Relaxed structures: PbSnO3/SrSnO3 on BaSnO3(001)

Each layer is strained to the substrate's lattice, and an alloy is one ordered cell. In a superlattice, the layers' middles were held while the interfaces relaxed.

A superlattice of the two layers (O72Pb11Sn24Sr13), relaxed in r2SCAN:
120
Lattice="5.842 0 0 0 5.842 0 0 0 47.9504" pbc="T T T"
O 4.231 1.301 0.226
O 4.532 4.223 0.226
Pb 2.999 0.195 1.995
O 2.577 2.76 1.995
Pb 5.765 3.117 1.995
O 0.344 5.68 1.995
O 4.321 1.385 3.701
O 4.442 4.307 3.701
Sn 5.837 0.021 4.008
Sn 2.926 2.942 4.007
O 1.474 1.431 4.311
O 1.445 4.351 4.311
Pb 2.828 0.151 6.004
O 3.301 2.797 6.011
Pb 0.094 3.069 6.004
O 5.46 5.721 6.011
O 1.461 1.46 7.678
O 1.46 4.381 7.678
Sn 0 0 8.016
Sn 2.921 2.921 8.016
O 4.382 1.461 8.353
O 4.381 4.382 8.353
Pb 3.02 0.001 10.02
O 2.522 2.92 10.02
Pb 5.743 2.922 10.02
O 0.399 5.841 10.02
O 4.382 1.461 11.686
O 4.381 4.382 11.686
Sn 0 0 12.024
Sn 2.921 2.921 12.024
O 1.461 1.46 12.361
O 1.46 4.381 12.361
O 5.443 0.001 14.028
Pb 0.099 2.92 14.028
O 3.32 2.922 14.028
Pb 2.822 5.841 14.028
O 1.457 1.455 15.701
O 1.463 4.373 15.705
Sn 5.839 0.007 16.029
Sn 2.926 2.925 16.029
O 4.343 1.407 16.355
O 4.427 4.324 16.352
Pb 3.011 0.145 18.044
O 2.55 2.787 18.037
Pb 5.757 3.087 18.038
O 0.364 5.698 18.041
O 4.258 1.331 19.783
O 4.461 4.291 19.751
Sn 2.91 2.941 20.046
Sn 0.013 0.024 20.053
O 1.401 1.515 20.378
O 1.532 4.45 20.389
O 3.312 2.847 22.045
O 5.416 5.755 22.045
Sr 2.9 0.116 22.051
Pb 0.098 3.039 22.056
O 1.34 1.576 23.762
O 1.593 4.509 23.751
Sn 2.937 2.917 24.045
Sn 5.833 5.836 24.041
O 4.238 1.316 24.351
O 4.499 4.264 24.375
O 0.427 0.089 26.033
Sr 5.814 2.775 26.032
O 2.493 3.007 26.034
Sr 2.949 5.699 26.044
O 4.233 1.313 27.73
O 4.535 4.231 27.73
Sn 0 0 28.025
Sn 2.922 2.921 28.025
O 1.311 1.609 28.322
O 1.614 4.531 28.322
Sr 2.89 0.149 30.018
O 3.348 2.829 30.017
Sr 0.032 3.07 30.016
O 5.415 5.75 30.016
O 1.309 1.609 31.71
O 1.612 4.53 31.71
Sn 0 0 32.008
Sn 2.921 2.921 32.008
O 4.23 1.312 32.305
O 4.533 4.233 32.305
O 0.427 0.092 34.001
Sr 5.81 2.772 34.001
O 2.494 3.013 34.001
Sr 2.953 5.693 34.001
O 4.23 1.312 35.696
O 4.533 4.233 35.696
Sn 0 0 35.993
Sn 2.921 2.921 35.993
O 1.309 1.609 36.291
O 1.612 4.53 36.291
Sr 2.889 0.149 37.986
O 3.348 2.829 37.986
Sr 0.032 3.07 37.986
O 5.415 5.75 37.986
O 1.31 1.61 39.678
O 1.612 4.531 39.678
Sn 0 0.001 39.975
Sn 2.921 2.922 39.975
O 4.231 1.313 40.273
O 4.532 4.234 40.273
O 0.427 0.094 41.964
Sr 5.811 2.774 41.965
O 2.494 3.015 41.964
Sr 2.952 5.695 41.965
O 4.231 1.314 43.66
O 4.533 4.235 43.661
Sn 0.002 0.002 43.954
Sn 2.919 2.923 43.954
O 1.31 1.611 44.245
O 1.611 4.532 44.245
Sr 2.897 0.145 45.938
O 3.343 2.837 45.944
Sr 0.024 3.067 45.938
O 5.42 5.758 45.944
O 1.359 1.563 47.601
O 1.562 4.483 47.601
Sn 0.022 0.031 47.93
Sn 2.9 2.952 47.931
